Relaxed surfaces of Pb2FeOsO6 (I4mm)

Miller indices refer to the conventional cell with roughly a = 5.5 Å, c = 8.3 Å. A slab's termination, or an adsorbate's site, needn't be the most stable one. Unless it was free, the lattice is the bulk crystal's, which may come from another functional.

A (211) slab (5 Fe, 30 O, 5 Os and 10 Pb atoms, net moment 12 μB), relaxed in r2SCAN with the first 16 atoms held:
50
Lattice="5.7875 0 0 -2.0727 9.4791 0 0 0 26.2604" pbc="T T F"
Os 1.868 7.948 11.408
O 4.35 4.409 11.944
O 3.24 9.085 11.921
O 0.417 9.15 11.95
Pb 1.854 4.737 12.097
Fe 1.559 1.293 12.681
O -0.124 2.291 13.13
O 1.73 7.032 13.136
O 2.936 2.434 13.195
Pb -0.766 7.363 13.28
Os 4.488 3.721 13.775
O 1.183 0.183 14.311
O 0.072 4.859 14.287
O 3.037 4.924 14.317
Pb 4.474 0.511 14.464
Fe 2.107 6.546 15.047
O 1.176 3.905 7.415
Pb 4.664 3.958 7.366
O 0.034 1.416 8.255
O 2.742 1.708 8.294
O 4.332 5.919 8.422
Fe 4.189 0.668 8.519
Pb 2.051 6.05 8.549
Os 1.316 2.763 8.937
O -0.32 3.767 9.567
O 1.82 8.682 9.609
O 2.459 4.081 9.73
Pb -0.906 9.013 9.901
Fe -1.058 5.534 10.278
O 1.186 1.729 10.722
O 0.355 6.646 10.818
O 3.085 6.558 10.794
Pb 4.47 2.165 10.957
O 0.397 7.472 15.447
O 4.4 2.772 15.483
Pb 1.935 2.682 15.703
O 3.393 7.676 15.774
Os -0.723 8.91 16.202
O 2.77 0.595 16.477
O -0.011 0.713 16.781
Pb -0.678 5.624 16.786
O 1.638 5.768 17.25
Fe 4.964 2.343 17.28
O 0.605 3.408 17.749
O -0.739 7.941 17.826
O 3.256 3.167 17.885
Pb 2.807 7.772 18.257
Os 2.118 4.482 18.557
O 3.61 5.632 18.755
O 1.473 4.54 20.102

A (110) slab (3 Fe, 18 O, 3 Os and 6 Pb atoms, net moment 6 μB), relaxed in r2SCAN with the first 14 atoms held:
30
Lattice="5.7875 0 0 -0.5473 5.7615 0 0 0 26.1122" pbc="T T F"
Pb 1.307 1.443 11.109
O 3.803 1.805 11.114
Pb 3.927 4.324 11.109
O 0.636 4.686 11.104
O 5.556 0.211 13.056
O 2.496 0.368 13.056
Fe 4.179 1.463 13.056
O 5.11 3.241 13.056
O 2.145 3.313 13.056
Os 0.773 4.561 13.056
Pb 1.307 1.443 15.003
O 3.803 1.805 14.998
Pb 3.927 4.324 15.003
O 0.636 4.686 15.008
O 3.915 1.83 7.211
Pb 3.957 4.326 7.44
Os 3.885 1.634 9.017
O 2.556 3.308 9.035
O 5.248 3.258 9.033
O 5.109 0.215 9.128
O 2.401 0.385 9.102
Fe 1.054 4.39 9.286
Fe 1.054 4.39 16.826
O 5.109 0.215 16.984
O 2.401 0.385 17.01
Os 3.885 1.634 17.095
O 2.556 3.308 17.078
O 5.248 3.258 17.08
Pb 3.957 4.326 18.672
O 3.915 1.83 18.901

A (211) slab (5 Fe, 30 O, 5 Os and 10 Pb atoms, net moment 10.4 μB), relaxed in r2SCAN with the first 20 atoms held:
50
Lattice="5.7875 0 0 -2.0727 9.4791 0 0 0 27.4469" pbc="T T F"
Os 1.868 7.948 11.408
O 4.35 4.409 11.944
O 3.24 9.085 11.921
O 0.417 9.15 11.95
Pb 1.854 4.737 12.097
Fe 1.559 1.293 12.681
O -0.124 2.291 13.13
O 1.73 7.032 13.136
O 2.936 2.434 13.195
Pb -0.766 7.363 13.28
Os 4.488 3.721 13.775
O 1.183 0.183 14.311
O 0.072 4.859 14.287
O 3.037 4.924 14.317
Pb 4.474 0.511 14.464
Fe 2.107 6.546 15.047
O 4.35 2.806 15.503
O 0.424 7.544 15.497
Pb 1.854 3.137 15.647
O 3.483 7.687 15.562
Pb 4.535 3.751 7.447
O 1.057 4.043 7.38
O -0.23 1.726 8.066
O 2.608 1.759 8.161
Fe 4.058 0.708 8.492
Pb 1.943 6.109 8.645
Os 1.25 2.862 8.873
O -0.339 3.934 9.551
O 2.506 4.11 9.619
O 1.866 8.758 9.61
Pb -0.982 9.042 9.979
Fe -1.031 5.566 10.462
O 0.517 6.646 10.511
O 1.126 1.769 10.622
O 3.193 6.657 10.687
Pb 4.461 2.182 10.991
Os -0.775 8.946 16.228
O 2.675 0.608 16.528
O -0.128 0.716 16.726
O 1.857 5.532 16.684
Pb -0.541 5.671 17.063
Fe 4.857 2.323 17.283
O -0.918 7.941 17.805
O 3.186 3.146 17.854
O 0.546 3.332 17.89
Pb 2.426 7.463 18.12
Os 1.996 4.236 18.865
O 3.332 5.478 18.976
O 0.824 5.624 19.048
O 1.971 3.432 20.337

A (103) slab (5 Fe, 30 O, 5 Os and 10 Pb atoms, net moment 12.1 μB), relaxed in r2SCAN with the first 17 atoms held:
50
Lattice="5.507 0 0 -2.7535 9.3042 0 0 0 27.0908" pbc="T T F"
Pb 2.754 8.828 11.487
Os 0 2.792 11.808
O 1.38 1.481 12.278
O 4.127 1.481 12.278
O 2.754 6.241 12.48
Pb 0 6.383 12.754
Fe 2.754 0.495 13.362
O 0 3.645 13.455
O -1.373 8.346 13.542
O 1.373 8.346 13.542
Pb 2.754 3.938 14.021
Os 2.754 7.206 14.342
O -1.373 5.895 14.812
O 1.373 5.895 14.812
O 2.754 1.352 15.014
Pb 0 1.494 15.288
Fe 0 4.91 15.896
O 0.559 2.075 7.317
O 0.453 6.934 7.711
Pb 2.99 6.394 7.906
Fe 0.115 0.787 8.438
Pb 0.324 3.991 8.427
O 1.177 9.296 8.715
O -1.442 8.673 8.755
O 2.565 4.354 8.856
Os 0.14 7.764 9.261
O -0.989 6.308 9.79
O 1.833 6.851 9.848
O -0.07 2.027 9.94
Pb 2.894 2.084 10.055
Fe 2.697 5.244 10.731
O 0.12 8.407 10.984
O 1.194 4.104 11.14
O 3.965 3.856 11.276
O 4.027 3.53 16.105
O 2.877 7.993 16.078
Pb -0.061 8.434 16.325
O 1.208 3.397 16.353
Os 2.775 2.308 16.946
O 4.211 1.061 17.338
O 1.476 0.907 17.408
Pb 2.927 5.964 17.519
O -0.23 5.633 17.653
Fe 0.01 0.037 18.39
O 2.7 3.283 18.539
O -1.364 7.803 18.778
Pb 0.467 3.694 18.909
Os 0.383 7.269 19.146
O 1.372 8.663 19.64
O 1.289 5.806 19.7

A (101) slab (6 Fe, 36 O, 6 Os and 12 Pb atoms, net moment 12 μB), relaxed in r2SCAN with the first 22 atoms held:
60
Lattice="5.7875 0 0 -0.5473 9.6876 0 0 0 28.3155" pbc="T T F"
Fe 4.727 0.574 11.842
Fe 1.559 5.418 11.842
O 4.35 2.339 12.722
O -0.124 4.767 12.722
O 1.183 7.182 12.722
O 2.496 9.611 12.722
O 2.936 4.673 12.848
O -0.232 9.517 12.848
Pb 1.854 2.128 13.015
Pb 4.474 6.971 13.015
Os 4.488 3.833 13.983
Os 1.32 8.677 13.983
O 1.73 0.633 15.044
O 3.037 3.049 15.044
O 0.072 3.091 14.986
O 4.35 5.477 15.044
O -0.13 7.893 15.044
O 2.692 7.935 14.986
Pb 5.022 0.414 15.331
Pb 1.854 5.258 15.331
Fe 2.107 1.991 16.474
Fe 4.727 6.835 16.474
Fe 1.047 8.785 7.97
O 1.264 0.873 8.119
O 2.541 7.813 8.057
O 5.208 8.054 8.162
Pb 1.693 5.405 8.296
Pb 4.52 0.92 8.392
O -0.065 3.087 8.402
O 2.777 3.059 8.382
O 3.97 5.563 8.505
Os 1.394 2.384 9.299
Os 3.982 7.252 9.339
O 3.66 8.97 10.338
O 5.464 1.591 10.353
Pb 4.572 4.032 10.368
O 1.265 4.085 10.372
O 2.436 6.538 10.421
O 2.27 1.501 10.628
O 5.255 6.69 10.592
Pb 1.329 8.615 10.752
Pb 1.882 8.42 17.24
O 0.377 1.305 17.334
O 2.99 6.258 17.349
O 4.266 8.613 17.34
O 1.712 3.773 17.37
Pb 5.098 3.46 17.645
O 3.35 1.238 17.697
O 0.202 6.203 17.732
Os 1.82 5.294 18.649
Os 5.027 0.391 18.699
O 3.317 4.456 19.502
O 4.914 2.047 19.632
O 0.118 9.347 19.646
O 0.464 4.439 19.67
Pb 2.67 2.215 19.893
Pb 4.82 6.164 19.944
O 1.856 6.707 19.922
O 3.209 9.372 19.931
Fe 1.643 8.496 20.057
